Relaxed structures: Pmc21 AlGaN2(100) [wurtzite (11-20)] on F-43m BN(110)

2 cells of AlGaN2(100) on 6 of BN(110), with [001] along [1-10]; the film is strained by +0.4% and −0.4% in the plane and +0.1% along its normal. The learned potential PET-MAD placed the film on the substrate, for up to three pairs of terminations. DFT then relaxed up to 6 Å on each side of the interface, with the rest of the substrate held and the rest of the film rigid, and the same atoms of each slab alone.

The strained slab of Pmc21 AlGaN2(100) [wurtzite (11-20)] alone (24 Al, 24 Ga and 48 N atoms), relaxed in r2SCAN+rVV10:
96
Lattice="5.1061 0 0 0 10.8317 0 0 0 30.72" pbc="T T F"
N 5.005 0.764 6.723
N 2.452 2.514 6.723
N 5.005 6.18 6.723
N 2.452 7.93 6.723
Al 1.662 0.917 6.934
Al 4.215 2.36 6.934
Al 1.662 6.333 6.934
Al 4.215 7.776 6.934
Ga 1.771 3.449 8.248
Ga 4.324 5.244 8.248
Ga 1.771 8.865 8.248
Ga 4.324 10.66 8.248
N 4.915 3.406 8.301
N 2.362 5.287 8.301
N 4.915 8.822 8.301
N 2.362 10.703 8.301
Al 1.764 0.745 9.89
N 4.973 0.764 9.867
N 2.42 2.513 9.867
Al 4.317 2.533 9.89
Al 1.764 6.16 9.89
N 4.973 6.18 9.867
N 2.42 7.929 9.868
Al 4.317 7.949 9.89
Ga 1.761 3.435 11.44
N 4.907 3.407 11.448
N 2.354 5.286 11.448
Ga 4.315 5.258 11.44
N 4.907 8.823 11.448
Ga 1.761 8.851 11.44
N 2.354 10.702 11.448
Ga 4.315 10.674 11.44
Al 1.763 0.74 13.015
N 4.977 0.769 13.015
N 2.421 2.509 13.015
Al 4.314 2.537 13.015
Al 1.763 6.155 13.015
N 4.977 6.185 13.015
N 2.421 7.924 13.015
Al 4.314 7.953 13.015
Ga 1.756 3.435 14.588
N 4.899 3.408 14.587
N 2.347 5.284 14.588
Ga 4.309 5.258 14.587
N 4.899 8.824 14.587
Ga 1.756 8.851 14.588
N 2.347 10.7 14.588
Ga 4.309 10.674 14.587
Al 1.763 0.74 16.16
N 4.977 0.769 16.16
N 2.421 2.509 16.161
Al 4.314 2.537 16.16
Al 1.763 6.155 16.16
N 4.977 6.185 16.16
N 2.421 7.924 16.161
Al 4.314 7.953 16.16
Ga 1.756 3.435 17.733
N 4.899 3.408 17.732
N 2.347 5.284 17.733
Ga 4.309 5.258 17.732
N 4.899 8.824 17.732
Ga 1.756 8.851 17.733
N 2.347 10.7 17.733
Ga 4.309 10.674 17.732
Al 1.758 0.741 19.3
N 4.97 0.773 19.3
N 2.416 2.504 19.301
Al 4.31 2.536 19.299
Al 1.758 6.156 19.3
N 4.97 6.189 19.3
N 2.416 7.92 19.301
Al 4.31 7.951 19.299
Ga 1.755 3.441 20.851
N 4.897 3.394 20.875
N 2.344 5.297 20.875
Ga 4.309 5.251 20.851
N 4.897 8.809 20.875
Ga 1.755 8.857 20.851
N 2.344 10.713 20.875
Ga 4.309 10.666 20.851
Al 1.764 0.76 22.477
N 4.979 0.767 22.451
N 2.425 2.509 22.452
Al 4.315 2.514 22.477
Al 1.764 6.176 22.477
N 4.979 6.183 22.451
N 2.425 7.924 22.452
Al 4.315 7.93 22.477
Ga 1.639 3.609 23.807
Ga 4.191 5.081 23.805
Ga 1.639 9.025 23.807
Ga 4.191 10.497 23.805
N 4.935 3.398 23.983
N 2.383 5.292 23.985
N 4.935 8.814 23.983
N 2.383 10.708 23.985

The strained slab of Pmc21 AlGaN2(100) [wurtzite (11-20)] alone (24 Al, 24 Ga and 48 N atoms), relaxed in r2SCAN+rVV10:
96
Lattice="5.1061 0 0 0 10.8317 0 0 0 30.72" pbc="T T F"
N 4.941 0.151 6.735
N 2.389 3.694 6.735
N 4.941 5.567 6.735
N 2.389 9.11 6.735
Ga 4.203 3.881 6.899
Ga 1.649 5.38 6.899
Ga 4.203 9.297 6.9
Ga 1.649 10.796 6.899
Al 4.323 1.038 8.238
Al 1.77 2.807 8.238
Al 4.323 6.454 8.238
Al 1.77 8.223 8.238
N 2.434 1.059 8.267
N 4.987 2.786 8.267
N 2.434 6.474 8.267
N 4.987 8.202 8.267
N 4.902 0.164 9.849
N 2.349 3.681 9.848
N 4.902 5.58 9.849
N 2.349 9.097 9.848
Ga 1.758 0.12 9.859
Ga 4.311 3.725 9.86
Ga 1.758 5.536 9.859
Ga 4.311 9.141 9.86
Al 4.316 1.025 11.416
N 2.422 1.057 11.419
Al 1.763 2.821 11.415
N 4.975 2.788 11.419
Al 4.316 6.441 11.416
N 2.422 6.473 11.419
Al 1.763 8.237 11.415
N 4.975 8.204 11.419
Ga 1.759 0.127 12.987
N 4.903 0.153 12.988
N 2.349 3.693 12.987
Ga 4.312 3.72 12.988
Ga 1.759 5.543 12.987
N 4.903 5.569 12.988
N 2.349 9.109 12.987
Ga 4.312 9.136 12.988
Al 4.319 1.024 14.56
N 2.427 1.054 14.56
Al 1.764 2.822 14.56
N 4.977 2.793 14.56
Al 4.319 6.44 14.56
N 2.427 6.47 14.56
Al 1.764 8.238 14.56
N 4.977 8.209 14.56
Ga 1.759 0.127 16.132
N 4.903 0.153 16.133
N 2.349 3.693 16.132
Ga 4.312 3.72 16.133
Ga 1.759 5.543 16.132
N 4.903 5.569 16.133
N 2.349 9.109 16.132
Ga 4.312 9.136 16.133
Al 4.319 1.024 17.705
N 2.427 1.054 17.704
Al 1.764 2.822 17.705
N 4.977 2.793 17.705
Al 4.319 6.44 17.705
N 2.427 6.47 17.704
Al 1.764 8.238 17.705
N 4.977 8.209 17.705
Ga 1.766 0.125 19.276
N 4.912 0.155 19.272
N 2.357 3.69 19.271
Ga 4.319 3.721 19.276
Ga 1.766 5.541 19.276
N 4.912 5.571 19.272
N 2.357 9.106 19.271
Ga 4.319 9.137 19.276
N 2.422 1.048 20.849
Al 4.32 1.029 20.826
Al 1.766 2.817 20.825
N 4.974 2.798 20.85
Al 4.32 6.445 20.826
N 2.422 6.464 20.849
Al 1.766 8.233 20.825
N 4.974 8.214 20.85
N 4.921 0.151 22.416
N 2.368 3.696 22.414
N 4.921 5.567 22.416
N 2.368 9.112 22.414
Ga 1.774 0.113 22.468
Ga 4.327 3.732 22.467
Ga 1.774 5.529 22.468
Ga 4.327 9.148 22.467
Al 4.223 1.2 23.774
Al 1.669 2.645 23.77
Al 4.223 6.616 23.774
Al 1.669 8.061 23.77
N 2.463 1.052 23.986
N 5.015 2.794 23.985
N 2.463 6.468 23.986
N 5.015 8.21 23.985
